Relaxed surfaces of MgGeTeO6 (P-31c)

Miller indices refer to the conventional cell with roughly a = 5.0 Å, c = 8.8 Å. A slab's termination, or an adsorbate's site, needn't be the most stable one. Unless it was free, the lattice is the bulk crystal's, which may come from another functional.

A (0001) slab (8 Ge, 8 Mg, 48 O and 8 Te atoms), relaxed in r2SCAN+rVV10:
72
Lattice="4.9601 0 0 0 8.5912 0 0 0 32.3762" pbc="T T F"
Mg 0.02 8.582 7.882
O 4.041 1.593 8.33
O 1.515 2.653 8.333
O 1.542 5.981 8.315
O 4 7.007 8.318
O 1.881 8.587 8.305
O 4.323 4.264 8.354
Te 2.464 1.473 9.436
Ge 0.015 2.9 9.377
Te 0.012 5.688 9.38
Ge 2.461 7.124 9.414
O 0.825 1.485 10.446
O 3.348 5.832 10.44
O 0.852 7.12 10.427
O 3.216 8.573 10.407
O 3.392 2.788 10.458
O 0.758 4.276 10.47
Mg 2.489 4.31 11.662
Mg 4.952 8.58 11.697
O 1.774 0.019 12.886
O 4.058 1.517 12.889
O 1.614 2.751 12.882
O 4.246 4.317 12.887
O 1.577 5.824 12.885
O 4.09 7.05 12.891
Ge 2.48 1.433 13.932
Te 0.001 2.864 13.925
Ge 0 5.727 13.929
Te 2.479 7.159 13.935
O 3.192 0.02 14.976
O 0.9 1.521 14.971
O 3.348 2.756 14.97
O 0.716 4.315 14.967
O 3.38 5.814 14.973
O 0.863 7.052 14.974
Mg 4.959 0.003 16.19
Mg 2.482 4.293 16.186
O 4.092 1.539 17.406
O 1.58 2.775 17.405
O 4.248 4.275 17.4
O 1.617 5.835 17.403
O 4.06 7.073 17.403
O 1.764 8.572 17.409
Ge 0 2.863 18.445
Te 0.001 5.727 18.441
Ge 2.48 7.16 18.448
Te 2.479 1.432 18.452
O 0.866 1.544 19.494
O 3.383 2.778 19.487
O 0.706 4.276 19.49
O 3.35 5.837 19.485
O 0.903 7.063 19.492
O 3.194 8.57 19.489
Mg 2.488 4.307 20.679
Mg 4.951 8.577 20.714
O 1.722 0.019 21.906
O 4.048 1.507 21.918
O 1.655 2.811 21.931
O 1.628 5.767 21.949
O 4.092 7.055 21.936
O 4.224 4.314 21.969
Te 0.016 2.823 22.94
Ge 2.465 1.396 23
Ge 0.019 5.762 22.962
Te 2.469 7.199 22.996
O 3.118 0.032 24.022
O 0.965 1.642 24.043
O 3.399 2.702 24.046
O 0.599 4.3 24.071
O 3.44 5.88 24.058
O 0.938 6.906 24.062
Mg 2.46 4.305 24.494

A (0001) slab (12 Ge, 12 Mg, 72 O and 12 Te atoms), relaxed in r2SCAN+rVV10 with the first 38 atoms held:
108
Lattice="4.9601 0 0 0 8.5912 0 0 0 41.4043" pbc="T T F"
Mg 0 0 16.188
Mg 2.48 4.296 16.188
O 4.094 1.54 17.403
O 1.579 2.775 17.403
O 4.247 4.276 17.403
O 1.614 5.836 17.403
O 4.059 7.071 17.403
O 1.767 8.571 17.403
Te 2.48 1.432 18.445
Ge 0 2.864 18.445
Te 0 5.727 18.445
Ge 2.48 7.159 18.445
O 0.866 1.54 19.487
O 3.381 2.775 19.487
O 0.713 4.276 19.487
O 3.346 5.836 19.487
O 0.901 7.071 19.487
O 3.193 8.571 19.487
Mg 0 0 20.702
Mg 2.48 4.296 20.702
O 1.767 0.02 21.917
O 4.059 1.52 21.917
O 1.614 2.755 21.917
O 4.247 4.316 21.917
O 1.579 5.816 21.917
O 4.094 7.051 21.917
Ge 2.48 1.432 22.959
Te 0 2.864 22.959
Ge 0 5.727 22.959
Te 2.48 7.159 22.959
O 3.193 0.02 24.001
O 0.901 1.52 24.001
O 3.346 2.755 24.001
O 0.713 4.316 24.001
O 3.381 5.816 24.001
O 0.866 7.051 24.001
Mg 0 0 25.216
Mg 2.48 4.296 25.216
Mg 0.02 8.582 7.882
O 4.041 1.593 8.33
O 1.515 2.653 8.333
O 1.542 5.981 8.315
O 4 7.007 8.318
O 1.881 8.587 8.305
O 4.323 4.264 8.354
Te 2.464 1.473 9.436
Ge 0.015 2.9 9.377
Te 0.012 5.688 9.38
Ge 2.461 7.124 9.414
O 0.825 1.485 10.446
O 3.348 5.832 10.44
O 0.852 7.12 10.427
O 3.216 8.573 10.407
O 3.392 2.788 10.458
O 0.758 4.276 10.47
Mg 2.489 4.31 11.662
Mg 4.952 8.58 11.697
O 1.774 0.019 12.886
O 4.058 1.517 12.889
O 1.614 2.751 12.882
O 4.246 4.317 12.887
O 1.577 5.824 12.885
O 4.09 7.05 12.891
Ge 2.48 1.433 13.932
Te 0.001 2.864 13.925
Ge 0 5.727 13.929
Te 2.479 7.159 13.935
O 3.192 0.02 14.976
O 0.9 1.521 14.971
O 3.348 2.756 14.97
O 0.716 4.315 14.967
O 3.38 5.814 14.973
O 0.863 7.052 14.974
O 4.092 1.539 26.434
O 1.58 2.775 26.434
O 4.248 4.275 26.428
O 1.617 5.835 26.431
O 4.06 7.073 26.432
O 1.764 8.572 26.437
Te 2.479 1.432 27.48
Ge 0 2.863 27.473
Te 0.001 5.727 27.469
Ge 2.48 7.16 27.476
O 0.866 1.544 28.522
O 3.383 2.778 28.515
O 0.706 4.276 28.518
O 3.35 5.837 28.513
O 0.903 7.063 28.52
O 3.194 8.57 28.517
Mg 2.488 4.307 29.707
Mg 4.951 8.577 29.742
O 1.722 0.019 30.934
O 4.048 1.507 30.946
O 1.655 2.811 30.959
O 4.224 4.314 30.997
O 1.628 5.767 30.977
O 4.092 7.055 30.964
Ge 2.465 1.396 32.028
Te 0.016 2.823 31.968
Ge 0.019 5.762 31.99
Te 2.469 7.199 32.025
O 3.118 0.032 33.05
O 0.965 1.642 33.071
O 3.399 2.702 33.074
O 0.599 4.3 33.099
O 3.44 5.88 33.086
O 0.938 6.906 33.09
Mg 2.46 4.305 33.522
